Relaxed point defects in BaThZnSi2Li (P3m1)

Each is one defect in a periodic cell, named by the atoms that it adds and removes. Nearby atoms may have rearranged, and its site needn't be the most stable one. Unless it was free, the lattice is the bulk crystal's, which may come from another functional.

One Li vacancy (Ba9Li8Si18Th9Zn9, net moment 4.6 μB), relaxed in r2SCAN:
53
Lattice="6.5063 -3.7564 -8.9214 0 7.5128 -8.9214 0 0 26.7643" pbc="T T T"
Si 4.348 2.51 -11.452
Ba 4.343 -0.003 -8.865
Ba 2.169 3.763 -8.865
Zn 4.351 2.512 -6.371
Th 4.335 0.002 -4.309
Th 6.495 3.75 -4.295
Th 2.169 3.753 -4.309
Si 2.169 -1.25 -2.532
Si 6.47 -1.231 -2.511
Si 0.002 2.503 -2.532
Si 4.335 2.503 -2.532
Si 2.169 6.219 -2.511
Li 4.328 -2.496 -2.289
Li 2.169 1.252 -2.299
Li 6.494 1.256 -2.289
Li 0.003 4.996 -2.289
Li 4.335 4.996 -2.289
Ba 0.002 0.001 0.057
Ba 4.336 0.001 0.057
Ba 2.169 3.755 0.057
Ba 6.501 3.753 0.056
Si 4.339 -2.495 2.617
Zn 2.169 -1.246 2.588
Zn 6.489 -1.242 2.624
Si 6.499 1.246 2.617
Si 2.169 1.252 2.608
Zn 0.005 2.501 2.588
Zn 4.332 2.501 2.588
Si 0.009 5.005 2.617
Si 4.328 5.005 2.617
Zn 2.169 6.24 2.624
Th 0.06 0.035 4.7
Th 4.278 0.035 4.7
Th 2.169 3.687 4.7
Si 6.496 -1.246 6.391
Si 4.374 2.525 6.41
Si 2.169 6.249 6.391
Ba 0.095 0.055 8.914
Ba 4.243 0.055 8.914
Ba 2.169 3.647 8.914
Zn 6.493 -1.244 11.472
Si 6.504 1.262 11.539
Zn 4.355 2.514 11.546
Si 4.345 5.002 11.539
Zn 2.169 6.245 11.472
Si 2.169 1.252 11.561
Th 4.349 -0.007 13.548
Th 2.169 3.77 13.548
Li 2.169 1.252 15.534
Li 4.35 -2.5 15.554
Li 0.01 5.017 15.554
Si 2.169 1.252 20.467
Th 0.003 0.002 22.455

One Ba vacancy (Ba8Li9Si18Th9Zn9), relaxed in r2SCAN:
53
Lattice="6.5063 -3.7564 -8.9214 0 7.5128 -8.9214 0 0 26.7643" pbc="T T T"
Si 4.329 2.499 -11.45
Ba 4.399 -0.079 -8.857
Ba 2.131 3.849 -8.857
Zn 4.354 2.514 -6.328
Th 4.357 0.07 -4.293
Th 2.239 3.738 -4.293
Si 2.196 -1.268 -2.74
Si 0 2.536 -2.74
Li 4.333 -2.502 -2.375
Si 4.315 2.491 -2.418
Li 0 5.003 -2.375
Li 2.037 1.176 -2.178
Ba 4.238 -0.014 0.064
Ba 2.107 3.678 0.064
Si 4.346 -2.509 2.565
Si 0 5.019 2.565
Zn 2.153 -1.243 2.672
Si 2.185 1.261 2.678
Zn 0 2.486 2.672
Zn 4.327 2.498 2.656
Th 4.388 -0.051 4.628
Th 0 0 4.591
Th 2.15 3.826 4.628
Si 4.31 2.488 6.182
Si 2.177 -1.257 6.393
Si 0 2.514 6.393
Li 2.173 1.255 6.547
Li 4.342 -2.507 6.717
Li 0 5.014 6.717
Ba 0 0 8.918
Ba 4.375 0.093 8.985
Ba 2.268 3.743 8.985
Si 4.319 -2.494 11.457
Zn 2.153 -1.243 11.514
Si 2.16 1.247 11.487
Zn 0 2.486 11.514
Si 0 4.988 11.457
Zn 4.353 2.513 11.594
Th 4.268 -0.018 13.55
Th 2.118 3.705 13.55
Th 0 0 13.558
Si 2.191 -1.265 15.425
Si 0 2.53 15.425
Li 2.164 1.25 15.638
Li 4.469 -2.58 15.665
Li 0 5.161 15.665
Ba 0 0 17.939
Si 2.187 1.263 20.379
Si 4.322 -2.495 20.521
Zn 2.179 -1.258 20.499
Zn 0 2.516 20.499
Si 0 4.99 20.521
Th 0 0 22.431

One Th vacancy (Ba9Li9Si18Th8Zn9, net moment 1.2 μB), relaxed in r2SCAN:
53
Lattice="6.5063 -3.7564 -8.9214 0 7.5128 -8.9214 0 0 26.7643" pbc="T T T"
Li 4.454 4.912 -11.493
Si 2.191 6.22 -11.473
Si 4.236 2.443 -11.393
Ba 2.205 3.791 -8.863
Ba 4.477 0.003 -8.832
Zn 4.323 2.534 -6.273
Si 4.32 4.988 -6.25
Zn 2.093 6.288 -6.126
Th 4.279 0.052 -4.313
Th 2.102 3.764 -4.141
Li 0 6.921 -3.968
Si 4.328 2.477 -2.496
Si 2.27 6.2 -2.472
Si 0 2.407 -2.436
Li 2.164 1.187 -2.186
Li 4.375 4.958 -2.225
Ba 0 7.372 -0.137
Ba 4.349 -0.111 0.044
Ba 2.029 3.759 0.089
Ba 0 0.011 0.217
Si 2.24 1.238 2.503
Zn 4.347 2.479 2.586
Si 0 5.034 2.67
Zn 0 2.191 3.15
Th 2.227 3.809 4.608
Th 4.382 -0.064 4.651
Si 0 2.511 6.074
Li 2.052 1.156 6.35
Si 4.315 2.463 6.37
Si 2.178 6.233 6.425
Li 0 4.989 6.563
Li 4.342 4.943 6.735
Ba 4.301 0.035 8.979
Ba 2.157 3.646 8.966
Ba 0 7.482 9.009
Zn 0 2.452 11.412
Si 4.266 4.994 11.424
Si 4.355 -2.496 11.537
Zn 2.159 6.236 11.507
Zn 2.183 -1.222 11.57
Si 2.186 1.231 11.593
Si 0 4.98 11.575
Zn 4.414 2.532 11.717
Th 0 0.022 13.562
Th 2.124 3.692 13.572
Th 0 7.505 13.556
Th 4.404 0.007 13.701
Si 0 2.486 15.367
Li 2.131 1.202 15.618
Li 0 5.02 15.594
Zn 0 2.504 20.435
Si 0 4.958 20.407
Si 2.152 1.26 20.458

One Zn vacancy (Ba9Li9Si18Th9Zn8, net moment 3.5 μB), relaxed in r2SCAN:
53
Lattice="6.5063 -3.7564 -8.9214 0 7.5128 -8.9214 0 0 26.7643" pbc="T T T"
Si 4.349 2.507 -11.461
Ba 2.183 3.765 -8.861
Ba 4.408 -0.04 -8.754
Zn 4.346 2.545 -6.313
Si 4.337 5.008 -6.303
Th 4.376 -0.022 -4.394
Th 2.159 3.751 -4.275
Si 2.177 -1.244 -2.54
Si 0 2.504 -2.463
Si 4.335 2.493 -2.54
Si 2.157 6.264 -2.54
Li 4.348 -2.498 -2.34
Li 2.186 1.242 -2.293
Li 0 5.028 -2.293
Li 4.31 4.993 -2.247
Ba 4.346 -0.005 0.047
Ba 0 0.081 0.168
Ba 2.099 3.716 0.168
Zn 2.208 -1.265 2.608
Zn 4.368 2.476 2.608
Si 2.25 1.205 2.664
Si 0 5.103 2.664
Th 0 0.044 4.527
Th 2.131 3.734 4.527
Th 4.365 -0.016 4.648
Si 0 2.504 6.326
Si 4.329 2.513 6.382
Si 2.172 6.249 6.382
Li 2.159 1.258 6.582
Li 0 4.997 6.582
Li 4.32 4.999 6.629
Ba 0 0.009 8.969
Ba 4.323 0.008 8.982
Ba 2.161 3.752 8.969
Ba 0 7.497 8.982
Si 4.338 -2.504 11.537
Zn 2.16 -1.212 11.53
Si 2.17 1.252 11.54
Zn 0 2.504 11.47
Zn 4.298 2.492 11.53
Si 0 5.009 11.54
Zn 2.138 6.233 11.53
Si 4.256 4.961 11.586
Th 0 0.031 13.57
Th 4.347 -0.006 13.568
Th 2.142 3.741 13.57
Si 0 2.504 15.372
Li 2.196 1.236 15.596
Li 0 5.041 15.596
Zn 0 2.504 20.437
Si 2.168 1.252 20.459
Si 0 5.008 20.459
Th 0 0.011 22.49

One Si vacancy (Ba9Li9Si17Th9Zn9, net moment 4 μB), relaxed in r2SCAN:
53
Lattice="6.5063 -3.7564 -8.9214 0 7.5128 -8.9214 0 0 26.7643" pbc="T T T"
Si 4.372 2.55 -11.435
Ba 2.204 3.777 -8.925
Ba 4.348 -0.006 -8.837
Zn 4.331 2.535 -6.363
Zn 2.192 6.239 -6.363
Th 4.172 0.096 -4.416
Th 0 7.322 -4.416
Th 2.135 3.737 -4.298
Si 2.225 -1.245 -2.514
Si 0 2.504 -2.46
Si 4.36 2.452 -2.514
Li 4.535 -2.39 -2.421
Li 2.167 1.253 -2.257
Li 0 5.007 -2.257
Li 4.318 4.997 -2.316
Ba 0 0.012 0.085
Ba 4.302 0.021 0.121
Ba 2.159 3.751 0.085
Ba 0 7.471 0.121
Si 2.174 1.249 2.637
Zn 4.368 2.494 2.558
Si 0 5.014 2.637
Si 4.343 -2.501 2.65
Zn 0 2.504 2.826
Th 2.334 3.852 4.505
Th 4.319 0.01 4.632
Th 0 7.492 4.632
Si 2.134 -1.207 6.408
Si 4.281 2.512 6.408
Si 2.147 6.208 6.408
Li 1.971 1.366 6.501
Li 0 4.781 6.501
Ba 4.302 0.021 8.918
Ba 0 7.472 8.918
Ba 2.205 3.777 9.043
Zn 0 2.504 11.43
Si 4.355 -2.494 11.473
Zn 2.175 -1.221 11.48
Zn 4.314 2.483 11.48
Zn 2.138 6.251 11.48
Si 2.163 1.255 11.572
Si 0 5.002 11.572
Si 4.332 5.006 11.558
Th 4.371 -0.019 13.545
Th 2.187 3.767 13.554
Si 0 2.504 15.323
Li 2.188 1.241 15.527
Li 0 5.031 15.527
Li 4.339 -2.504 15.586
Si 2.151 1.262 20.395
Zn 0 2.504 20.442
Si 0 4.988 20.395
Th 0 0.039 22.467
